Relaxed structures from a DFT study of interstitial Ni at the As core of the 90° Shockley partial in GaAs (F-43m)

They can include metastable forms and reference structures, such as a clean host or a free molecule. Learned potentials proposed many of the starting structures, and made any amorphous part.

The defect in the dipole's cell (As288Ga288Ni), relaxed in r2SCAN:
577
Lattice="19.6274 -19.6999 0.0151 21.968 19.6999 -0.0305 0 0 16.0337" pbc="T T T"
As 20.436 -16.826 0.012
Ga 22.727 -15.998 0.011
As 15.689 -13.53 0.014
As 22.628 -13.54 0.007
Ga 18.011 -12.708 0.014
As 10.983 -10.249 0.022
As 17.975 -10.249 0.009
Ga 20.294 -9.434 0.007
As 20.327 -6.975 0.007
As 27.202 -6.993 0.001
Ga 22.643 -6.153 0.003
Ga 29.506 -6.205 0.02
Ga 8.596 -6.114 0.017
Ga 15.706 -6.138 0
As 36.226 -3.794 -0.01
As 8.503 -3.658 0.017
As 22.763 -3.693 0.002
As 29.562 -3.747 0.015
Ga 3.809 -2.865 0.014
Ga 18.19 -2.868 0.001
Ga 25.082 -2.865 -0.005
As 18.531 -0.424 0.001
Ga 1.106 0.415 0.022
As 35.445 2.828 0.002
As 21.137 2.87 -0.003
As 14.358 2.999 -0.01
Ga 23.466 3.707 -0.006
Ga 37.76 3.712 -0.012
Ga 16.639 3.751 -0.001
As 30.6 6.109 0.024
As 16.707 6.186 0.006
As 23.577 6.162 -0.002
Ga 18.999 6.991 -0.002
Ga 25.906 6.977 0.004
Ga 32.941 6.963 -0.003
As 12.134 9.408 -0.013
As 19.022 9.438 0.003
As 25.947 9.437 -0.003
Ga 14.429 10.203 0.027
Ga 21.318 10.265 -0.006
Ga 28.273 10.264 0.01
As 21.279 12.72 -0.009
As 28.246 12.728 -0.006
Ga 16.686 13.464 -0.008
Ga 23.582 13.544 -0.012
As 23.472 15.999 -0.021
Ga 18.848 16.799 -0.019
As 3.447 -0.415 0.078
Ga 7.908 0.397 0.058
Ga 30.583 3.623 0.077
As 14.403 12.643 0.07
Ga 31.871 -3.015 0.217
Ga 13.887 0.617 0.269
As 32.43 -0.625 0.727
Ga 11.643 0.608 1.302
As 34.723 -0.615 1.746
Ga 12.18 -6.048 1.943
As 12.241 -3.566 1.852
As 28.79 -0.477 1.949
Ga 24.323 0.426 1.933
As 10.97 2.929 1.895
Ga 8.706 7.008 1.945
As 16.984 -16.815 2.011
Ga 19.291 -15.985 2.015
As 19.179 -13.533 2.012
As 26.048 -13.508 1.988
Ga 14.474 -12.741 2.016
Ga 21.484 -12.715 2.01
As 14.47 -10.259 2.009
As 21.444 -10.26 2.007
As 28.308 -10.261 1.989
Ga 30.616 -9.512 2.002
Ga 9.818 -9.385 2.029
Ga 16.806 -9.432 2.014
Ga 23.745 -9.434 2.007
As 30.606 -7.084 2.009
As 16.843 -6.964 2.019
As 23.771 -6.982 2.006
As 9.83 -6.894 2.016
Ga 19.18 -6.152 2.012
Ga 26.075 -6.176 2.002
As 5.024 -3.668 2.026
As 19.306 -3.692 2.017
As 26.166 -3.719 1.999
Ga 35.105 -3.035 2.01
Ga 21.642 -2.858 2.002
Ga 28.47 -2.934 2.014
Ga 14.684 -2.808 1.979
As 21.969 -0.41 1.985
Ga 17.498 0.411 2.031
Ga 39.271 0.431 1.972
As 4.242 2.87 1.999
As 17.712 2.868 2.003
As 24.634 2.873 1.986
Ga 34.154 3.577 2.008
Ga 20.013 3.699 2.002
Ga 27.006 3.671 1.994
Ga 6.495 3.751 1.96
Ga 13.212 3.818 1.968
As 27.09 6.141 1.999
As 34.1 6.077 1.994
As 13.269 6.237 2.002
As 20.123 6.154 2.002
Ga 29.44 6.949 2.04
Ga 15.572 6.984 2.01
Ga 22.43 6.988 2.001
As 15.58 9.42 2.027
As 22.47 9.446 2.001
As 29.463 9.436 2.014
Ga 17.869 10.24 2.008
Ga 24.786 10.272 2
As 17.83 12.688 2.008
As 24.76 12.732 1.995
Ga 20.115 13.524 1.997
Ga 27.078 13.572 2.001
As 20.003 15.977 1.985
Ga 22.283 16.816 1.981
As 21.957 19.273 1.986
Ga 32.89 -6.303 2.117
Ga 7.345 -2.791 2.064
As 15.209 -0.399 2.06
Ga 4.648 0.422 2.065
As 31.705 2.774 2.133
As 32.853 -3.872 2.242
As 7.031 -0.339 2.203
Ga 31.033 0.398 2.454
As 11.755 -0.361 3.632
Ga 11.192 -2.749 3.912
As 38.075 -0.429 3.916
Ga 27.644 0.404 3.902
Ga 35.692 0.417 3.883
Ga 9.859 3.799 3.924
As 9.847 6.231 3.942
As 20.445 -16.824 4.016
Ga 22.736 -15.996 4.02
As 15.686 -13.541 4.011
As 22.624 -13.545 4.014
Ga 18.009 -12.717 4.012
Ga 24.914 -12.724 4.008
As 10.984 -10.258 4.026
As 17.977 -10.258 4.012
As 24.868 -10.277 4.008
Ga 27.163 -9.481 3.998
Ga 13.309 -9.384 4.005
Ga 20.296 -9.441 4.011
As 20.33 -6.983 4.01
As 27.16 -7.047 4.006
As 13.326 -6.896 3.983
Ga 29.468 -6.337 4.012
Ga 22.643 -6.155 4.007
Ga 15.683 -6.107 4.021
Ga 8.674 -5.998 4.027
As 29.461 -3.921 4.002
As 36.235 -3.768 4.034
As 22.76 -3.699 4.003
As 15.778 -3.641 4.03
As 8.7 -3.492 4.031
Ga 3.784 -2.878 4.019
Ga 25.074 -2.877 3.999
Ga 18.16 -2.848 4.017
As 3.443 -0.423 4.018
As 25.345 -0.423 3.973
Ga 1.127 0.42 3.995
Ga 14.053 0.396 4.047
Ga 20.868 0.42 4.022
As 28.146 2.828 4.02
As 14.284 2.869 3.957
As 21.148 2.871 4.001
As 35.417 2.86 3.996
As 7.576 2.996 3.989
Ga 16.578 3.683 4.002
Ga 23.476 3.703 3.991
Ga 37.758 3.701 3.977
As 16.678 6.138 4.012
As 23.59 6.165 3.998
Ga 12.136 7.015 4.003
Ga 18.976 6.961 4.005
Ga 25.919 6.99 3.996
Ga 32.942 6.95 4.01
As 12.129 9.442 4.011
As 19.009 9.414 4.008
As 25.97 9.459 4
Ga 14.437 10.194 4.039
Ga 21.306 10.251 4.005
Ga 28.301 10.307 4.009
As 21.27 12.706 4.001
As 28.306 12.789 3.999
Ga 16.687 13.481 4.02
Ga 23.572 13.532 3.996
As 23.455 15.986 3.987
Ga 18.849 16.819 3.982
As 18.521 -0.406 4.075
Ga 30.567 3.616 4.129
As 30.594 6.103 4.079
As 14.421 12.624 4.081
Ga 31.668 -3.042 4.246
Ga 8.07 0.607 4.289
As 31.153 -0.638 4.772
Ga 10.309 0.598 5.327
As 28.848 -0.626 5.76
As 34.775 -0.48 5.93
Ga 39.251 0.42 5.929
As 10.941 2.921 5.906
As 16.969 -16.823 6.012
Ga 19.28 -15.995 6.018
As 19.167 -13.54 6.021
As 26.047 -13.506 6.026
Ga 14.526 -12.696 6.014
Ga 21.475 -12.723 6.02
As 21.435 -10.268 6.018
As 28.31 -10.262 6.002
As 14.493 -10.229 6.005
Ga 30.611 -9.485 6.031
Ga 9.822 -9.389 6.029
Ga 16.824 -9.42 6.014
Ga 23.736 -9.445 6.01
As 30.603 -7.055 6.04
As 16.858 -6.961 6.009
As 23.757 -6.995 6.013
As 9.829 -6.899 6.028
Ga 19.191 -6.151 6.013
Ga 26.061 -6.206 6.011
Ga 12.177 -6.049 6.007
As 26.126 -3.759 6.012
As 4.999 -3.7 6.016
As 19.317 -3.696 6.008
As 12.229 -3.563 6.005
Ga 28.424 -3.03 5.986
Ga 21.651 -2.865 6.009
Ga 35.077 -2.943 6.021
Ga 7.306 -2.811 6.014
As 21.982 -0.419 6.017
Ga 24.298 0.434 5.996
As 4.236 2.876 6.013
As 17.693 2.865 6.011
As 24.604 2.879 6.004
Ga 13.23 3.711 5.97
Ga 20.01 3.687 6.004
Ga 26.956 3.686 5.99
Ga 34.245 3.701 6.041
Ga 6.501 3.754 6.019
As 20.117 6.146 6.008
As 27.052 6.15 6.016
As 13.256 6.161 5.991
As 34.173 6.162 6.004
Ga 8.711 6.999 5.963
Ga 15.552 6.958 6.018
Ga 22.426 6.976 6.002
Ga 29.377 6.979 6.035
As 15.573 9.4 6.04
As 22.468 9.434 6.006
As 29.457 9.454 6.022
Ga 17.867 10.221 6.012
Ga 24.782 10.258 6.004
As 17.837 12.667 6.012
As 24.75 12.716 5.999
Ga 20.115 13.529 6.003
Ga 27.067 13.546 5.999
As 20.004 15.987 5.99
Ga 22.287 16.826 5.99
As 21.975 19.285 5.966
Ga 32.897 -6.288 6.096
Ga 14.641 -2.779 6.056
As 6.75 -0.402 6.095
Ga 4.47 0.413 6.055
Ga 17.322 0.42 6.071
As 31.915 2.829 6.144
As 32.864 -3.853 6.179
As 14.93 -0.33 6.197
Ga 32.549 0.444 6.466
As 10.198 -0.388 7.637
Ga 10.815 -2.774 7.913
As 25.493 -0.429 7.938
Ga 27.879 0.405 7.89
Ga 35.931 0.392 7.884
Ga 9.874 3.768 7.925
As 20.435 -16.825 8.026
Ga 22.727 -15.997 8.027
As 15.691 -13.526 8.026
As 22.627 -13.54 8.024
Ga 18.011 -12.707 8.027
Ga 24.909 -12.681 8.017
As 10.998 -10.234 8.035
As 17.976 -10.247 8.024
As 24.881 -10.237 8.017
Ga 13.329 -9.402 8.014
Ga 20.295 -9.433 8.023
Ga 27.185 -9.44 8.006
As 20.326 -6.975 8.023
As 27.202 -6.992 8.017
As 13.362 -6.933 7.99
Ga 22.643 -6.155 8.02
Ga 29.505 -6.202 8.037
Ga 8.596 -6.115 8.034
Ga 15.71 -6.133 8.017
As 36.226 -3.793 8.008
As 8.503 -3.659 8.034
As 15.834 -3.679 8.012
As 22.76 -3.695 8.018
As 29.561 -3.743 8.031
Ga 3.81 -2.865 8.031
Ga 18.192 -2.866 8.017
Ga 25.078 -2.87 8.011
As 18.532 -0.423 8.017
As 38.226 -0.436 7.967
Ga 1.106 0.416 8.039
Ga 20.851 0.422 8.001
As 28.161 2.839 7.962
As 35.467 2.831 8.013
As 7.63 2.877 7.999
As 21.139 2.87 8.013
As 14.358 2.999 8.007
Ga 30.554 3.59 8.048
Ga 23.469 3.705 8.013
Ga 37.773 3.716 7.999
Ga 16.639 3.75 8.016
As 30.641 6.14 8.007
As 9.842 6.203 7.962
As 16.708 6.185 8.022
As 23.568 6.16 8.013
Ga 12.138 6.977 7.993
Ga 19 6.991 8.014
Ga 25.891 6.979 8.021
Ga 32.971 6.982 8.007
As 12.133 9.409 8.005
As 19.022 9.437 8.02
As 25.946 9.438 8.015
Ga 14.428 10.205 8.044
Ga 21.318 10.265 8.011
Ga 28.274 10.259 8.029
As 21.279 12.72 8.008
As 28.247 12.724 8.013
Ga 16.686 13.465 8.009
Ga 23.582 13.544 8.005
As 23.472 15.999 7.995
Ga 18.848 16.799 7.998
As 3.447 -0.415 8.095
Ga 7.908 0.397 8.074
As 14.402 12.645 8.087
Ga 31.868 -3.007 8.239
Ga 13.887 0.617 8.286
As 32.42 -0.612 8.753
Ga 11.643 0.607 9.319
As 34.719 -0.61 9.762
As 12.242 -3.565 9.869
Ga 24.321 0.428 9.95
As 10.97 2.929 9.912
As 16.99 -16.814 10.027
Ga 19.294 -15.984 10.032
As 19.177 -13.532 10.029
As 26.048 -13.508 10.005
Ga 14.484 -12.736 10.032
Ga 21.482 -12.715 10.026
As 14.477 -10.254 10.026
As 21.443 -10.26 10.024
As 28.307 -10.26 10.006
Ga 30.616 -9.51 10.019
Ga 9.834 -9.384 10.046
Ga 16.81 -9.428 10.031
Ga 23.745 -9.435 10.024
As 30.605 -7.082 10.026
As 16.845 -6.96 10.036
As 23.77 -6.983 10.023
As 9.832 -6.893 10.034
Ga 19.181 -6.15 10.029
Ga 26.074 -6.178 10.019
Ga 12.183 -6.045 9.96
As 5.024 -3.669 10.043
As 19.307 -3.69 10.034
As 26.163 -3.721 10.016
Ga 35.102 -3.031 10.027
Ga 21.642 -2.858 10.019
Ga 28.466 -2.936 10.032
Ga 14.686 -2.807 9.996
As 28.769 -0.476 9.966
As 21.968 -0.41 10.001
Ga 17.499 0.411 10.048
Ga 39.274 0.433 9.989
As 4.24 2.871 10.016
As 17.714 2.868 10.021
As 24.644 2.874 10.003
Ga 34.199 3.584 10.023
Ga 20.015 3.698 10.02
Ga 27.026 3.672 10.011
Ga 6.494 3.752 9.977
Ga 13.211 3.818 9.985
As 27.07 6.145 10.014
As 34.114 6.084 10.01
As 13.27 6.237 10.018
As 20.121 6.153 10.02
Ga 8.705 7.008 9.962
Ga 15.573 6.983 10.027
Ga 22.426 6.987 10.019
As 15.58 9.419 10.043
As 22.47 9.445 10.018
As 29.476 9.436 10.034
Ga 17.869 10.24 10.025
Ga 24.784 10.273 10.018
As 17.83 12.688 10.024
As 24.76 12.733 10.012
Ga 20.115 13.524 10.013
Ga 27.078 13.571 10.018
As 20.004 15.977 10.001
Ga 22.284 16.816 9.998
As 21.958 19.273 10.002
Ga 32.889 -6.301 10.134
Ga 7.345 -2.792 10.081
As 15.21 -0.398 10.077
Ga 4.648 0.422 10.082
As 31.782 2.741 10.118
Ni 30.692 4.866 10.065
Ga 29.409 6.967 10.053
As 7.031 -0.339 10.22
As 32.851 -3.869 10.261
Ga 31.003 0.398 10.488
As 11.755 -0.361 11.649
Ga 11.193 -2.749 11.93
As 38.077 -0.429 11.932
Ga 27.625 0.393 11.928
Ga 35.697 0.416 11.899
Ga 9.859 3.799 11.941
As 20.443 -16.824 12.035
Ga 22.735 -15.996 12.038
As 15.687 -13.539 12.032
As 22.622 -13.545 12.031
Ga 18.009 -12.716 12.032
Ga 24.913 -12.724 12.024
As 17.977 -10.257 12.03
As 24.868 -10.277 12.025
As 10.997 -10.248 12.046
Ga 27.162 -9.481 12.015
Ga 13.318 -9.376 12.022
Ga 20.296 -9.441 12.028
As 20.329 -6.984 12.028
As 27.158 -7.047 12.023
As 13.33 -6.89 12
Ga 29.467 -6.336 12.029
Ga 22.641 -6.157 12.025
Ga 15.687 -6.104 12.038
Ga 8.674 -5.999 12.044
As 29.457 -3.92 12.021
As 36.235 -3.767 12.048
As 22.756 -3.702 12.021
As 15.78 -3.639 12.047
As 8.7 -3.492 12.048
Ga 3.784 -2.877 12.036
Ga 25.068 -2.883 12.017
Ga 18.162 -2.847 12.035
As 3.443 -0.423 12.034
As 25.331 -0.431 11.992
Ga 1.127 0.421 12.012
Ga 20.869 0.42 12.039
As 28.138 2.809 12.046
As 14.284 2.869 11.973
As 21.152 2.871 12.019
As 35.437 2.86 12.017
As 7.575 2.996 12.006
Ga 16.578 3.683 12.019
Ga 23.484 3.7 12.008
Ga 37.771 3.704 11.998
As 16.678 6.138 12.029
As 9.847 6.231 11.958
As 23.584 6.163 12.017
Ga 12.136 7.015 12.02
Ga 18.976 6.961 12.023
Ga 25.908 6.991 12.012
Ga 32.974 6.962 12.033
As 12.129 9.442 12.027
As 19.009 9.413 12.024
As 25.969 9.459 12.017
Ga 21.306 10.251 12.022
Ga 28.301 10.302 12.027
As 21.27 12.706 12.017
As 28.307 12.787 12.015
Ga 16.687 13.482 12.036
Ga 23.571 13.533 12.014
As 23.455 15.986 12.004
Ga 18.85 16.819 11.998
As 18.522 -0.405 12.092
Ga 14.053 0.396 12.064
As 30.643 6.104 12.137
Ga 14.438 10.194 12.055
As 14.421 12.623 12.096
Ga 30.562 3.57 12.164
Ga 31.665 -3.043 12.265
Ga 8.07 0.607 12.306
As 31.14 -0.64 12.802
Ga 10.309 0.598 13.344
As 28.838 -0.63 13.787
As 34.776 -0.481 13.944
Ga 39.252 0.42 13.947
As 10.94 2.921 13.922
As 16.968 -16.823 14.037
Ga 19.28 -15.996 14.039
As 19.167 -13.54 14.04
As 26.047 -13.506 14.042
Ga 14.526 -12.697 14.04
Ga 21.475 -12.724 14.038
As 21.435 -10.268 14.036
As 28.31 -10.262 14.019
As 14.493 -10.23 14.024
Ga 30.61 -9.486 14.047
Ga 9.822 -9.39 14.047
Ga 16.824 -9.42 14.033
Ga 23.736 -9.446 14.028
As 16.858 -6.962 14.027
As 23.755 -6.996 14.031
As 9.829 -6.9 14.046
Ga 19.191 -6.151 14.031
Ga 26.059 -6.207 14.029
Ga 12.177 -6.05 14.024
As 26.123 -3.761 14.03
As 4.999 -3.699 14.032
As 19.316 -3.696 14.026
As 12.229 -3.563 14.022
Ga 28.421 -3.034 14.007
Ga 21.651 -2.865 14.028
Ga 35.079 -2.944 14.036
Ga 7.306 -2.811 14.031
As 21.982 -0.419 14.036
Ga 24.297 0.435 14.017
As 4.236 2.876 14.03
As 17.694 2.865 14.028
As 24.61 2.879 14.026
Ga 13.23 3.711 13.986
Ga 20.01 3.687 14.02
Ga 26.966 3.685 14.018
Ga 34.245 3.698 14.048
Ga 6.501 3.754 14.035
As 20.118 6.146 14.027
As 27.054 6.149 14.023
As 13.255 6.161 14.008
As 34.175 6.16 14.035
Ga 8.711 6.999 13.98
Ga 15.552 6.958 14.034
Ga 22.427 6.976 14.022
As 22.467 9.434 14.023
As 29.458 9.45 14.037
Ga 17.866 10.221 14.029
Ga 24.782 10.258 14.021
As 17.837 12.667 14.028
As 24.75 12.717 14.016
Ga 20.115 13.529 14.019
Ga 27.066 13.547 14.013
As 20.004 15.987 14.007
Ga 22.287 16.826 14.007
As 21.975 19.285 13.982
As 30.603 -7.056 14.056
Ga 32.898 -6.292 14.111
Ga 14.641 -2.78 14.074
As 6.75 -0.402 14.111
Ga 4.47 0.413 14.072
Ga 17.323 0.42 14.089
Ga 29.381 6.973 14.076
As 15.573 9.4 14.056
As 32.867 -3.858 14.192
As 14.93 -0.33 14.214
As 31.917 2.828 14.164
Ga 32.551 0.443 14.478
As 10.198 -0.388 15.653
Ga 10.815 -2.774 15.93
Ga 27.893 0.415 15.917
Ga 35.928 0.391 15.901
Ga 9.874 3.768 15.942
Ga 24.91 -12.681 16.034
As 24.881 -10.238 16.034
Ga 13.319 -9.413 16.031
Ga 27.185 -9.44 16.023
As 13.357 -6.941 16.007
As 15.832 -3.683 16.029
As 25.502 -0.422 15.957
As 38.225 -0.436 15.983
Ga 20.85 0.421 16.019
As 7.631 2.877 16.016
As 28.182 2.855 15.998
As 9.841 6.202 15.978
Ga 12.138 6.977 16.009
